Relaxed point defects in TeCdSe4Mg4 (Imm2)

Each is one defect in a periodic cell, named by the atoms that it adds and removes. Nearby atoms may have rearranged, and its site needn't be the most stable one. Unless it was free, the lattice is the bulk crystal's, which may come from another functional.

One Se vacancy (Cd5Mg20Se19Te5, charge +2), relaxed in r2SCAN+rVV10:
49
Lattice="-8.5768 0 6.0109 2.1442 10.7499 3.0055 -4.2884 0 -12.0219" pbc="T T T"
Se -6.443 2.296 -9.025
Mg -8.553 2.318 -7.576
Mg -4.327 2.34 -7.596
Mg -4.281 6.433 -7.577
Cd -4.292 10.718 -7.241
Se -8.574 4.312 -5.987
Se -4.309 4.37 -6.039
Se -4.242 8.424 -5.986
Cd -2.125 0.654 -4.717
Mg -10.685 4.262 -4.554
Mg -6.426 4.324 -4.577
Mg -2.203 4.443 -4.6
Mg -6.354 8.377 -4.577
Mg -2.099 8.448 -4.602
Cd -10.739 0.044 -4.362
Cd -6.526 0.056 -4.309
Mg -10.081 8.403 -4.199
Te -6.464 10.721 -3.132
Te -2.225 10.746 -3.076
Se -6.452 2.317 -2.985
Se -10.706 6.317 -2.997
Se -6.459 6.364 -3.012
Se -2.169 6.464 -2.996
Se -10.732 2.269 -2.947
Se -2.122 2.483 -2.922
Mg -8.571 2.328 -1.561
Mg -4.326 2.365 -1.6
Mg -4.334 6.413 -1.574
Mg -8.562 6.33 -1.524
Te -4.208 0.033 -0.12
Se -8.623 8.45 -0.073
Se -4.28 4.371 -0.032
Se 0.023 4.36 0.025
Se -4.397 8.465 -0.034
Se -8.588 4.323 0.058
Mg -6.39 4.306 1.401
Mg -2.167 4.293 1.402
Mg -6.55 8.399 1.367
Cd -6.345 0.078 1.705
Mg -2.751 8.426 1.824
Te -6.348 10.697 2.915
Te 2.071 10.737 2.899
Se -6.415 2.334 3.039
Se -2.145 6.323 3.006
Se -6.377 6.39 2.965
Mg -8.56 5.927 4.091
Mg -8.526 2.307 4.464
Mg -4.277 6.318 4.493
Se -4.169 8.447 5.937

One Se vacancy (Cd5Mg20Se19Te5, charge -2), loosely relaxed in r2SCAN+rVV10:
49
Lattice="-8.5768 0 6.0109 2.1442 10.7499 3.0055 -4.2884 0 -12.0219" pbc="T T T"
Cd -6.416 0.019 -10.448
Se -6.403 2.246 -8.965
Mg -8.601 2.322 -7.611
Mg -4.317 6.471 -7.618
Mg -4.263 2.23 -7.46
Te -8.507 0.009 -6.072
Se -4.295 4.401 -6.052
Se -8.61 4.35 -6.017
Se -4.299 8.498 -5.989
Mg -10.778 4.344 -4.567
Mg -6.435 4.351 -4.596
Mg -2.153 4.408 -4.566
Mg -6.488 8.448 -4.613
Mg -2.168 8.528 -4.492
Cd -10.673 0.022 -4.278
Se -10.815 6.527 -3.168
Te -10.621 10.692 -3.093
Se -10.726 2.339 -2.951
Se -6.4 2.334 -3.01
Se -2.149 2.406 -3.029
Se -6.476 6.413 -3.03
Se -2.196 6.444 -3.005
Te -1.868 10.721 -2.829
Mg -8.681 6.515 -1.652
Mg -4.235 2.339 -1.577
Mg -8.537 2.384 -1.584
Mg -4.314 6.433 -1.542
Cd -4.176 10.714 -1.305
Mg -0.251 6.588 -1.158
Cd 0.456 10.364 -0.675
Te -8.613 0.064 -0.174
Se -8.594 4.46 -0.051
Se -0.001 4.214 -0.025
Se -8.603 8.452 0.037
Se -4.326 4.359 0.054
Se -4.297 8.422 0.063
Mg -1.798 8.084 1.029
Mg -2.113 4.314 1.461
Mg -6.497 4.398 1.509
Mg -6.445 8.426 1.491
Te -2.023 10.574 2.671
Se -6.405 2.227 2.913
Se -2.206 6.359 3.032
Se -6.616 6.433 3.15
Mg -8.584 2.237 4.352
Mg -4.364 6.443 4.447
Cd -4.217 10.671 4.425
Se -4.348 8.488 5.994
Mg -6.812 8.583 7.064

One Se vacancy (Cd5Mg20Se19Te5, charge -1, atomic moments summing to 0.3 μB), relaxed in r2SCAN+rVV10:
49
Lattice="-8.5768 0 6.0109 2.1442 10.7499 3.0055 -4.2884 0 -12.0219" pbc="T T T"
Cd -6.433 0.007 -10.414
Se -6.384 2.256 -8.969
Mg -8.577 2.347 -7.612
Mg -4.301 6.444 -7.601
Mg -4.244 2.225 -7.468
Te -8.524 0.02 -6.101
Se -8.584 4.385 -6.04
Se -4.292 4.37 -6.03
Se -4.29 8.477 -5.997
Mg -6.441 4.325 -4.575
Mg -10.739 4.362 -4.581
Mg -6.454 8.436 -4.593
Mg -2.149 4.283 -4.546
Mg -2.165 8.47 -4.52
Cd -10.672 0.029 -4.315
Se -10.802 6.539 -3.163
Se -2.134 2.217 -3.047
Se -10.72 2.338 -2.971
Se -6.428 2.309 -2.972
Se -6.472 6.399 -3.024
Se -2.2 6.38 -3.022
Te -1.908 10.672 -2.852
Mg -4.228 2.331 -1.59
Mg -8.664 6.503 -1.635
Mg -8.57 2.341 -1.534
Mg -4.321 6.426 -1.549
Mg -0.212 6.617 -1.339
Cd -4.216 10.741 -1.323
Cd 0.245 10.057 -0.725
Te -8.678 0.029 -0.043
Se -8.604 4.443 -0.039
Se -4.309 4.357 0.033
Se 0.002 4.365 -0.027
Se -4.324 8.44 0.037
Se -8.601 8.474 0.019
Mg -1.932 8.231 1.088
Mg -2.119 4.311 1.457
Mg -6.485 4.404 1.475
Mg -6.453 8.46 1.486
Te -2.064 10.613 2.729
Se -6.402 2.284 2.942
Se -2.156 6.401 2.975
Se -6.582 6.451 3.117
Mg -8.584 2.361 4.359
Mg -4.323 6.469 4.413
Cd -4.236 10.74 4.49
Te -8.509 0.052 5.917
Se -4.289 8.503 5.981
Mg -6.586 8.625 7.201

One Te vacancy (Cd5Mg20Se20Te4, charge +2), loosely relaxed in r2SCAN+rVV10:
49
Lattice="-8.5768 0 6.0109 2.1442 10.7499 3.0055 -4.2884 0 -12.0219" pbc="T T T"
Cd -6.404 0.017 -10.427
Se -6.447 2.278 -9.029
Mg -4.274 2.772 -7.905
Mg -8.597 2.376 -7.607
Mg -4.312 6.481 -7.569
Te -8.392 0.007 -6.152
Se -8.575 4.37 -6.029
Se -4.274 4.385 -5.993
Se -4.286 8.512 -5.994
Mg -2.107 8.016 -4.88
Mg -10.691 4.334 -4.59
Mg -6.458 4.32 -4.604
Mg -2.122 4.294 -4.563
Mg -6.452 8.392 -4.593
Cd -10.667 0.012 -4.492
Se -10.683 2.257 -3.035
Se -10.728 6.342 -2.963
Se -6.428 6.369 -3.046
Se -2.134 6.375 -2.997
Se -6.43 2.334 -2.95
Se -2.169 2.316 -2.939
Mg -8.542 6.437 -1.599
Mg -4.315 6.414 -1.6
Mg 0.026 6.395 -1.57
Mg -4.304 2.329 -1.496
Mg -8.598 2.423 -1.531
Cd -4.658 10.747 -0.942
Cd 0.379 10.735 -0.945
Te -8.737 0.006 -0.139
Se -8.577 4.425 0.023
Se -4.306 4.392 -0.011
Se -0.002 4.385 0.038
Se -4.28 8.405 0.048
Se -0.025 8.4 0.045
Se -8.528 8.507 -0.039
Mg -2.18 4.334 1.415
Mg -6.425 4.313 1.451
Mg -6.446 8.342 1.471
Mg -2.148 8.394 1.5
Te -2.197 10.734 2.934
Se -6.451 2.274 3.007
Se -6.424 6.351 3.025
Se -2.143 6.35 3.022
Mg -8.551 2.395 4.467
Mg -4.283 6.439 4.456
Cd -4.38 10.743 4.656
Se -4.307 8.465 6.024
Mg -6.422 8.331 7.465
Te -6.418 10.736 8.842

One Te vacancy (Cd5Mg20Se20Te4, charge -2), relaxed in r2SCAN+rVV10:
49
Lattice="-8.5768 0 6.0109 2.1442 10.7499 3.0055 -4.2884 0 -12.0219" pbc="T T T"
Se -6.402 2.253 -9.035
Mg -4.259 1.548 -7.559
Mg -8.512 2.262 -7.591
Mg -4.266 6.232 -7.52
Cd -4.269 10.687 -7.364
Se -4.281 4.07 -6.067
Se -8.569 4.335 -6.037
Se -4.24 8.363 -6.043
Mg -10.722 4.298 -4.582
Mg -6.396 4.266 -4.573
Mg -6.351 8.463 -4.595
Mg -2.133 9.171 -4.575
Cd -3.001 0.05 -4.49
Mg -2.212 4.494 -4.525
Cd -10.459 0 -4.414
Cd -5.699 -0.001 -4.277
Se -6.411 6.388 -3.056
Se -2.163 6.708 -3.094
Se -10.718 2.269 -3.03
Se -2.161 2.416 -3.009
Se -10.705 6.351 -3.012
Te -5.993 10.736 -3.01
Se -6.509 2.324 -2.909
Mg -4.3 2.356 -1.605
Mg -8.544 6.427 -1.563
Mg -4.262 6.497 -1.57
Mg -0.073 6.484 -1.565
Mg -8.653 2.32 -1.516
Se -8.594 4.393 0.04
Se -4.281 4.394 -0.01
Se -0.01 4.377 -0.032
Se -8.568 8.478 -0.03
Se 0 8.476 0.024
Te -8.985 0.014 0.055
Se -4.344 8.434 0.1
Mg -2.141 8.39 1.424
Mg -6.422 4.344 1.457
Mg -2.138 4.299 1.452
Mg -6.499 8.469 1.475
Cd -6.638 -0.001 1.591
Te -2.217 10.748 2.928
Se -6.412 2.273 3.024
Se -6.448 6.397 3.038
Se -2.126 6.355 3.028
Mg -8.61 2.337 4.4
Mg -4.28 6.427 4.465
Te -8.468 0.003 5.919
Se -4.267 8.479 6.042
Mg -6.451 8.406 7.443

One Mg vacancy (Cd5Mg19Se20Te5, charge -2), loosely relaxed in r2SCAN+rVV10:
49
Lattice="-8.5768 0 6.0109 2.1442 10.7499 3.0055 -4.2884 0 -12.0219" pbc="T T T"
Cd -6.424 0.103 -10.251
Se -6.383 2.31 -8.916
Mg -8.519 2.322 -7.612
Mg -4.277 6.347 -7.506
Te -4.295 0.215 -6.267
Se -4.289 4.324 -6.029
Se -8.588 4.351 -6.004
Se -4.277 8.462 -6.007
Mg -6.362 4.303 -4.62
Mg -2.221 4.332 -4.617
Mg -6.407 8.402 -4.577
Mg -10.711 4.228 -4.505
Mg -2.158 8.523 -4.493
Cd -10.703 0.114 -4.246
Te -6.463 10.727 -3.091
Se -6.433 2.273 -3.003
Se -2.141 2.287 -3.006
Se -10.723 6.376 -3.018
Se -6.445 6.366 -3.002
Se -2.131 6.396 -3.007
Se -10.79 2.308 -2.893
Mg -8.622 2.34 -1.641
Mg -4.293 2.329 -1.599
Mg -4.285 6.42 -1.574
Mg 0 6.405 -1.551
Mg -8.595 6.431 -1.55
Cd -4.174 10.742 -1.451
Cd -0.14 10.741 -1.44
Te -8.573 0.003 -0.085
Se 0.003 4.348 0.004
Se -8.575 4.359 -0.001
Se -4.278 4.357 -0.006
Se -8.595 8.463 0.024
Se -4.287 8.457 -0.002
Se 0.004 8.46 -0.003
Mg -6.436 4.305 1.43
Mg -6.443 8.427 1.421
Mg -2.142 8.394 1.426
Mg -2.139 4.236 1.505
Te -2.11 10.739 2.905
Se -6.439 2.289 3.032
Se -6.425 6.377 2.994
Se -2.137 6.378 2.999
Mg -8.595 2.309 4.452
Mg -4.273 6.393 4.453
Cd -4.272 10.748 4.666
Se -4.284 8.44 6.023
Mg -6.435 8.414 7.458
Te -6.423 10.733 8.952

One Mg vacancy (Cd5Mg19Se20Te5, charge -1, atomic moments summing to 0.6 μB), relaxed in r2SCAN+rVV10:
49
Lattice="-8.5768 0 6.0109 2.1442 10.7499 3.0055 -4.2884 0 -12.0219" pbc="T T T"
Cd -6.429 0.084 -10.249
Se -6.372 2.286 -8.918
Mg -8.516 2.349 -7.604
Mg -4.277 6.335 -7.507
Te -4.308 0.262 -6.34
Se -4.29 4.31 -6.034
Se -8.586 4.353 -5.991
Se -4.282 8.46 -6.012
Mg -6.357 4.31 -4.619
Mg -2.223 4.347 -4.623
Mg -6.41 8.373 -4.584
Mg -10.721 4.239 -4.512
Mg -2.161 8.502 -4.514
Cd -2.318 0.006 -4.407
Cd -10.694 0.101 -4.228
Te -6.416 10.729 -3.091
Se -6.431 2.269 -2.998
Se -2.149 2.289 -3.011
Se -10.728 6.373 -3.017
Se -6.441 6.362 -2.994
Se -2.131 6.405 -3.009
Se -10.792 2.298 -2.898
Mg -8.621 2.363 -1.63
Mg -4.29 2.355 -1.588
Mg -8.598 6.426 -1.557
Mg -4.279 6.415 -1.573
Mg 0.001 6.406 -1.561
Cd -4.142 10.744 -1.396
Te -8.62 0.001 -0.094
Se -8.573 4.363 0.004
Se -4.266 4.362 0.008
Se 0.004 4.352 -0.001
Se -8.593 8.466 0.018
Se -4.276 8.465 -0.002
Se -0.009 8.473 -0.014
Mg -6.43 4.31 1.429
Mg -6.44 8.405 1.412
Mg -2.137 8.373 1.436
Mg -2.121 4.241 1.507
Te -2.137 10.743 2.909
Se -6.428 2.283 3.03
Se -6.422 6.376 2.995
Se -2.134 6.368 3.008
Mg -8.59 2.328 4.44
Mg -4.274 6.388 4.453
Cd -4.3 10.745 4.694
Se -4.288 8.442 6.023
Mg -6.442 8.391 7.445
Te -6.411 10.73 8.937

One Cd vacancy (Cd4Mg20Se20Te5, charge -2), loosely relaxed in r2SCAN+rVV10:
49
Lattice="-8.5768 0 6.0109 2.1442 10.7499 3.0055 -4.2884 0 -12.0219" pbc="T T T"
Se -6.443 2.248 -9.08
Mg -8.497 2.342 -7.654
Mg -4.383 2.335 -7.663
Mg -4.301 6.476 -7.53
Te -8.613 0.003 -6.113
Se -4.291 8.504 -6.071
Se -4.286 4.337 -6.027
Se -8.576 4.362 -6.017
Mg -6.353 8.423 -4.652
Mg -2.234 8.407 -4.651
Mg -10.733 4.325 -4.571
Mg -6.423 4.327 -4.572
Mg -2.157 4.309 -4.563
Cd -10.864 0 -4.462
Cd -6.455 0.003 -4.37
Te -2.136 10.745 -3.107
Se -10.733 2.288 -3
Se -6.43 2.293 -2.98
Se -2.142 2.295 -2.978
Se -10.727 6.389 -3.024
Se -6.435 6.397 -3.013
Se -2.137 6.387 -3.018
Mg -8.599 2.321 -1.586
Mg -8.593 6.444 -1.571
Mg -4.285 6.421 -1.563
Mg 0.004 6.418 -1.554
Mg -4.291 2.223 -1.501
Cd 0.004 10.745 -1.319
Te -8.531 0 -0.072
Te -4.048 0.005 0.044
Se -0.003 4.35 -0.02
Se -8.581 4.363 -0.01
Se -4.297 4.36 -0.016
Se 0.004 8.442 0.019
Se -8.584 8.462 0.012
Se -4.279 8.46 0.018
Mg -6.442 8.431 1.419
Mg -6.426 4.299 1.452
Mg -2.146 4.288 1.495
Mg -2.141 8.537 1.501
Cd -6.262 -0.001 1.598
Se -6.44 2.283 3.034
Se -6.425 6.388 2.993
Se -2.151 6.414 2.982
Te 1.881 10.744 3.063
Mg -8.562 2.208 4.508
Mg -4.268 6.449 4.461
Se -4.296 8.469 6.041
Mg -6.421 8.535 7.511

One Cd vacancy (Cd4Mg20Se20Te5, charge -1, atomic moments summing to 0.6 μB), relaxed in r2SCAN+rVV10:
49
Lattice="-8.5768 0 6.0109 2.1442 10.7499 3.0055 -4.2884 0 -12.0219" pbc="T T T"
Se -6.461 2.221 -9.081
Mg -4.407 2.348 -7.648
Mg -8.492 2.358 -7.617
Mg -4.308 6.485 -7.512
Te -8.745 0.005 -6.084
Se -4.31 8.539 -6.075
Se -4.302 4.35 -6.028
Se -8.568 4.374 -5.995
Mg -10.732 4.323 -4.568
Mg -2.16 4.327 -4.597
Mg -6.347 8.409 -4.617
Mg -2.261 8.398 -4.636
Mg -6.415 4.328 -4.547
Cd -10.971 0 -4.351
Cd -6.501 0.003 -4.405
Te -2.147 10.745 -3.116
Se -10.751 2.287 -2.978
Se -6.409 2.269 -2.977
Se -2.13 2.29 -3.039
Se -10.734 6.388 -3.013
Se -6.423 6.394 -2.989
Se -2.15 6.377 -3.024
Mg -8.58 2.321 -1.587
Mg -4.239 2.288 -1.55
Mg -8.588 6.446 -1.572
Mg -0.002 6.395 -1.585
Mg -4.274 6.423 -1.544
Cd 0.05 10.744 -1.396
Te -3.886 0.003 -0.001
Se -8.576 4.364 -0.02
Se -4.286 4.353 -0.005
Se -0.01 4.351 -0.009
Se 0.012 8.443 -0.042
Se -8.604 8.462 0.033
Se -4.265 8.482 0.02
Mg -6.429 4.298 1.443
Mg -6.429 8.426 1.421
Mg -2.097 8.473 1.448
Mg -2.15 4.286 1.517
Cd -6.155 0 1.694
Te -6.255 10.748 2.945
Se -6.422 6.379 2.986
Se -2.149 6.419 2.992
Te 1.736 10.743 3.013
Se -6.431 2.283 3.055
Mg -8.604 2.275 4.468
Mg -4.275 6.445 4.462
Se -4.288 8.469 6.064
Mg -6.464 8.464 7.469

One interstitial Se atom (Cd5Mg20Se21Te5, charge -2), loosely relaxed in r2SCAN+rVV10:
51
Lattice="-8.5768 0 6.0109 2.1442 10.7499 3.0055 -4.2884 0 -12.0219" pbc="T T T"
Cd -6.373 0.091 -10.456
Se -6.28 2.234 -8.886
Mg -8.547 2.449 -7.651
Mg -4.184 6.364 -7.474
Mg -4.169 2.269 -7.432
Te -8.636 0.061 -6.309
Se -4.153 8.524 -6.115
Se -8.516 4.393 -5.988
Se -4.453 4.316 -5.911
Mg -6.45 8.631 -4.969
Mg -2.075 8.245 -4.622
Mg -10.622 4.283 -4.546
Mg -2.466 4.289 -4.297
Cd -2.167 0.018 -4.24
Mg -6.492 4.305 -4.248
Se -6.487 1.795 -3.278
Se -6.42 6.808 -3.343
Te -2.047 10.572 -3.15
Se -10.632 6.319 -2.96
Se -10.643 2.275 -2.941
Se -2.316 2.23 -2.787
Se -2.29 6.397 -2.84
Mg -8.357 6.243 -1.563
Mg -0.036 6.409 -1.567
Cd -4.339 10.349 -1.597
Mg -8.409 2.535 -1.534
Mg -4.586 2.458 -1.462
Mg -4.533 6.181 -1.466
Se -6.456 4.341 -1.445
Cd -8.486 10.738 -1.331
Te -8.645 0.106 -0.096
Se -8.515 8.392 -0.053
Se 0.147 4.358 0.003
Se -4.343 8.281 0.055
Se -0.002 8.417 0.066
Se -9.051 4.396 0.294
Se -3.89 4.292 0.356
Mg -6.489 4.361 1.201
Mg -2.181 8.372 1.45
Mg -6.457 8.467 1.484
Cd -6.496 0.094 1.647
Mg -1.822 4.315 1.655
Te -2.182 10.749 2.919
Se -6.445 2.399 2.958
Se -6.481 6.363 2.957
Se -2.044 6.424 3.125
Mg -8.595 2.377 4.386
Mg -4.316 6.388 4.396
Te -8.489 0.015 5.856
Se -4.424 8.484 5.867
Mg -6.412 8.346 7.489

One interstitial Se atom (Cd5Mg20Se21Te5, charge -1, atomic moments summing to 0.7 μB), loosely relaxed in r2SCAN+rVV10:
51
Lattice="-8.5768 0 6.0109 2.1442 10.7499 3.0055 -4.2884 0 -12.0219" pbc="T T T"
Cd -6.414 0.024 -10.373
Se -6.343 2.255 -8.921
Mg -8.607 2.466 -7.703
Mg -4.157 2.238 -7.564
Mg -4.187 6.348 -7.547
Te -8.628 0.173 -6.248
Se -4.227 8.437 -6.067
Se -4.271 4.268 -6.009
Se -8.549 4.397 -6.045
Mg -6.437 3.669 -4.751
Mg -6.447 8.64 -4.841
Mg -10.662 4.297 -4.557
Mg -2.171 8.314 -4.521
Mg -2.228 4.269 -4.423
Cd -2.172 0.013 -4.275
Se -6.475 1.584 -3.177
Te -2.155 10.639 -3.084
Se -10.609 2.278 -2.983
Se -10.601 6.337 -2.971
Se -2.244 6.333 -2.88
Se -2.279 2.262 -2.849
Se -6.337 7.527 -2.635
Se -6.426 4.647 -2.449
Mg -8.359 2.543 -1.658
Mg -4.583 2.458 -1.624
Mg -8.392 6.377 -1.524
Mg -0.057 6.426 -1.499
Cd -4.419 10.082 -1.532
Mg -4.425 6.223 -1.433
Cd -8.488 10.686 -1.289
Te -8.658 0.135 -0.111
Te -4.305 0.073 -0.056
Se 0.032 4.358 0.049
Se -8.606 8.426 0.112
Se 0.023 8.453 0.084
Se -8.702 4.377 0.174
Se -4.23 4.23 0.255
Se -4.237 8.196 0.271
Mg -6.495 4.359 1.496
Mg -6.462 8.466 1.533
Cd -6.512 0.054 1.616
Mg -2.055 4.29 1.553
Mg -2.072 8.438 1.57
Se -6.527 2.312 3.04
Se -6.483 6.405 3.078
Se -2.059 6.363 3.085
Mg -4.273 6.444 4.413
Mg -8.65 2.333 4.488
Se -4.359 8.486 5.936
Mg -6.396 8.379 7.499
Te -6.377 10.733 8.953

One interstitial Te atom (Cd5Mg20Se20Te6, charge -2), loosely relaxed in r2SCAN+rVV10:
51
Lattice="-8.5768 0 6.0109 2.1442 10.7499 3.0055 -4.2884 0 -12.0219" pbc="T T T"
Se -6.223 2.305 -9.02
Mg -3.951 2.19 -7.654
Mg -8.382 2.419 -7.637
Mg -4.215 6.437 -7.596
Cd -4.242 10.743 -7.337
Te -8.468 0.029 -6.272
Se -8.417 4.445 -6.083
Se -4.144 4.356 -6.082
Se -4.263 8.463 -5.976
Te -4.463 0.049 -5.825
Cd -10.727 0.817 -4.919
Mg -10.692 4.804 -4.854
Mg -1.897 4.755 -4.694
Mg -6.28 4.239 -4.607
Mg -6.384 8.308 -4.503
Mg -2.085 8.523 -4.52
Cd -2.154 0.222 -4.28
Se -10.626 2.935 -3.255
Se -10.697 6.654 -3.078
Se -2.252 2.589 -3.05
Se -6.483 6.248 -2.969
Se -6.543 2.265 -2.938
Se -2.411 6.54 -2.782
Mg -8.827 1.674 -1.718
Mg -8.694 5.7 -1.679
Mg -4.355 2.384 -1.569
Mg -0.152 6.607 -1.592
Mg -4.47 6.407 -1.358
Cd -4.461 10.674 -1.135
Te -0.133 0.218 -0.314
Se -8.567 3.611 -0.097
Se -0.061 4.534 -0.08
Te -4.309 0.046 -0.047
Se -4.352 4.319 0.137
Se -0.102 8.582 0.057
Se -4.56 8.41 0.23
Se -8.962 6.885 0.51
Te -8.527 10.325 0.515
Mg -6.604 4.286 1.421
Mg -2.113 4.345 1.45
Mg -2.264 8.467 1.443
Mg -6.87 8.247 1.476
Cd -6.304 0.061 1.938
Se -2.101 6.426 2.98
Se -6.476 6.27 3.137
Se -6.355 2.384 3.161
Te -6.285 10.43 3.304
Mg -8.668 2.566 4.303
Mg -4.244 6.486 4.388
Se -4.203 8.402 6.1
Mg -6.442 8.602 7.337

One interstitial Te atom (Cd5Mg20Se20Te6, charge -1, atomic moments summing to 0.6 μB), loosely relaxed in r2SCAN+rVV10:
51
Lattice="-8.5768 0 6.0109 2.1442 10.7499 3.0055 -4.2884 0 -12.0219" pbc="T T T"
Cd -6.412 0.038 -10.302
Se -6.394 2.389 -9.057
Mg -8.535 2.523 -7.665
Mg -4.272 2.38 -7.595
Mg -4.252 6.485 -7.578
Te -8.436 0.124 -6.326
Te -4.376 0.07 -5.997
Se -8.513 4.416 -5.954
Se -4.278 4.429 -6.03
Se -4.171 8.492 -5.97
Cd -10.796 0.627 -5.033
Mg -10.778 4.592 -4.705
Mg -2.074 4.536 -4.634
Mg -1.971 8.454 -4.557
Mg -6.373 4.272 -4.528
Mg -6.32 8.394 -4.524
Cd -2.187 0.149 -4.287
Se -10.833 2.601 -3.169
Se -2.316 2.486 -3.016
Se -6.436 6.342 -2.989
Se -10.709 6.535 -3.036
Se -6.568 2.26 -2.921
Se -2.297 6.463 -2.878
Mg -8.842 1.72 -1.725
Mg -8.612 5.861 -1.689
Mg -0.067 6.555 -1.592
Mg -4.407 2.385 -1.514
Mg -4.385 6.441 -1.435
Cd -4.37 10.749 -1.255
Te -0.224 0.151 -0.35
Se -8.704 3.75 -0.144
Te -4.324 0.056 -0.008
Se -0.094 4.493 -0.048
Se -0.054 8.537 0.036
Se -4.429 4.391 0.095
Se -4.347 8.473 0.118
Te -8.348 9.898 0.249
Se -8.536 6.919 0.573
Mg -2.203 4.42 1.414
Mg -6.699 4.462 1.383
Mg -2.168 8.489 1.475
Mg -6.45 8.265 1.599
Cd -6.331 0.119 1.947
Se -2.112 6.445 3.016
Se -6.465 2.475 3.087
Se -6.344 6.293 3.248
Te -6.301 10.54 3.27
Mg -8.715 2.534 4.324
Mg -4.175 6.478 4.544
Se -4.179 8.477 6.134
Mg -6.42 8.503 7.361

One interstitial Mg atom (Cd5Mg21Se20Te5, charge +2), loosely relaxed in r2SCAN+rVV10:
51
Lattice="-8.5768 0 6.0109 2.1442 10.7499 3.0055 -4.2884 0 -12.0219" pbc="T T T"
Cd -6.484 0.003 -10.336
Se -6.47 2.309 -9.043
Mg -8.582 2.406 -7.598
Mg -4.415 2.429 -7.582
Mg -4.306 6.423 -7.602
Te -8.433 0.007 -6.197
Te -4.367 0.002 -6.082
Se -8.585 4.37 -5.981
Se -4.295 4.396 -6.009
Se -4.315 8.445 -6.035
Cd -10.708 0.01 -4.731
Mg -10.725 4.341 -4.581
Mg -2.157 4.322 -4.581
Mg -6.435 4.364 -4.579
Mg -2.259 8.327 -4.571
Mg -6.432 8.362 -4.596
Cd -6.578 0.007 -4.143
Se -10.713 2.184 -2.951
Se -6.393 2.335 -2.997
Se -2.151 2.295 -3.016
Se -10.715 6.355 -2.988
Se -6.441 6.394 -2.983
Se -2.135 6.353 -3.006
Mg -10.711 0.01 -1.592
Mg -4.259 2.35 -1.551
Mg -8.577 6.449 -1.581
Mg -4.282 6.396 -1.587
Mg 0.003 6.392 -1.564
Mg -8.466 2.464 -1.544
Cd 0.015 10.735 -1.244
Te -8.475 0.013 -0.075
Se -8.575 4.446 0.021
Se -4.289 4.373 -0.01
Se 0.009 4.351 0.018
Se -4.246 8.425 -0.004
Se -0.007 8.427 -0.007
Se -8.562 8.587 0.056
Mg -6.409 4.323 1.433
Mg -2.153 4.343 1.416
Mg -6.31 8.316 1.462
Mg -2.12 8.388 1.452
Te 2.019 10.739 2.827
Te -2.181 10.743 2.893
Se -6.448 2.313 3.035
Se -6.425 6.347 3.025
Se -2.15 6.366 3
Mg -8.6 2.366 4.425
Mg -4.274 6.41 4.447
Cd -4.101 10.743 4.871
Se -4.302 8.423 6.046
Mg -6.456 8.361 7.431

One interstitial Cd atom (Cd6Mg20Se20Te5, charge +1, atomic moments summing to 0.6 μB), relaxed in r2SCAN+rVV10:
51
Lattice="-8.5768 0 6.0109 2.1442 10.7499 3.0055 -4.2884 0 -12.0219" pbc="T T T"
Se -6.469 2.292 -9.034
Mg -8.572 2.372 -7.571
Mg -4.351 2.422 -7.632
Mg -4.308 6.424 -7.605
Cd -4.334 10.742 -7.349
Se -8.572 4.393 -6.03
Se -4.303 4.384 -6.026
Se -4.336 8.445 -6.029
Mg -10.755 4.489 -4.687
Mg -6.44 4.321 -4.604
Mg -2.176 4.322 -4.582
Mg -2.222 8.323 -4.624
Mg -6.437 8.363 -4.562
Cd -10.74 0.001 -4.512
Cd -2.178 0.001 -4.318
Te -6.378 10.741 -3.14
Te -2.318 10.748 -3.063
Se -6.435 2.32 -2.985
Se -2.182 2.292 -3.018
Se -10.727 2.522 -3.031
Se -6.44 6.338 -3.016
Se -10.758 6.443 -3.04
Se -2.183 6.364 -3.015
Mg -8.61 6.247 -1.656
Mg -4.295 2.338 -1.558
Mg -8.557 2.38 -1.578
Mg -4.313 6.388 -1.577
Mg -0.04 6.429 -1.597
Cd -4.47 10.732 -1.13
Te -0.078 0.03 -0.142
Se -8.591 4.316 0.033
Se -4.307 4.356 -0.002
Se -0.051 4.387 -0.043
Se -8.594 8.225 -0.021
Se -4.293 8.395 0.025
Se -0.025 8.455 -0.023
Cd -8.594 10.741 1.295
Mg -6.433 4.312 1.438
Mg -2.165 4.324 1.421
Mg -6.419 8.284 1.425
Mg -2.14 8.393 1.433
Te -2.194 10.737 2.894
Se -6.444 6.337 3.034
Se -2.149 6.369 2.981
Te -6.302 10.708 2.969
Se -6.439 2.321 3.059
Mg -8.617 2.368 4.411
Mg -4.274 6.432 4.42
Cd -4.123 10.749 4.881
Se -4.293 8.416 6.052
Mg -6.464 8.449 7.416

Se in place of one Mg atom (Cd5Mg19Se21Te5, charge +2), relaxed in r2SCAN+rVV10:
50
Lattice="-8.5768 0 6.0109 2.1442 10.7499 3.0055 -4.2884 0 -12.0219" pbc="T T T"
Se -6.465 2.198 -9.058
Mg -4.29 6.438 -7.66
Mg -8.654 2.343 -7.554
Se -4.298 2.323 -7.589
Cd -4.268 10.574 -7.438
Te -4.274 0.085 -6.117
Se -8.595 4.36 -6.017
Se -4.293 4.367 -5.967
Se -4.306 8.376 -5.986
Mg -2.116 8.375 -4.707
Mg -10.754 4.364 -4.613
Mg -6.469 8.377 -4.589
Mg -6.53 4.302 -4.523
Mg -2.046 4.349 -4.522
Cd -6.525 0.03 -4.24
Cd -2.006 0.058 -4.234
Se -10.67 2.206 -3.071
Te -6.371 10.74 -3.14
Se -6.438 2.301 -2.952
Se -2.154 2.339 -2.963
Se -10.718 6.369 -3.026
Se -6.405 6.364 -3.023
Se -2.143 6.452 -3.038
Mg -8.561 6.409 -1.606
Mg -4.272 6.429 -1.574
Mg 0.011 6.456 -1.602
Mg -8.548 2.323 -1.495
Mg -4.285 2.359 -1.532
Cd -8.559 10.606 -1.451
Te -4.313 0.012 -0.085
Se -8.57 4.379 -0.018
Se -4.274 4.386 0.007
Se -0.006 4.397 -0.027
Se -8.532 8.421 -0.011
Se -4.248 8.468 -0.01
Se -0.044 8.479 -0.018
Mg -6.423 4.328 1.43
Mg -2.124 4.367 1.402
Mg -6.392 8.378 1.417
Mg -2.143 8.413 1.459
Te -6.443 10.714 2.894
Se -6.439 2.294 2.995
Se -6.426 6.372 2.987
Se -2.156 6.359 3.005
Mg -8.56 2.372 4.431
Mg -4.306 6.432 4.438
Cd -4.307 10.733 4.7
Se -4.305 8.44 6.02
Mg -6.458 8.39 7.4
Te -6.422 10.745 8.859
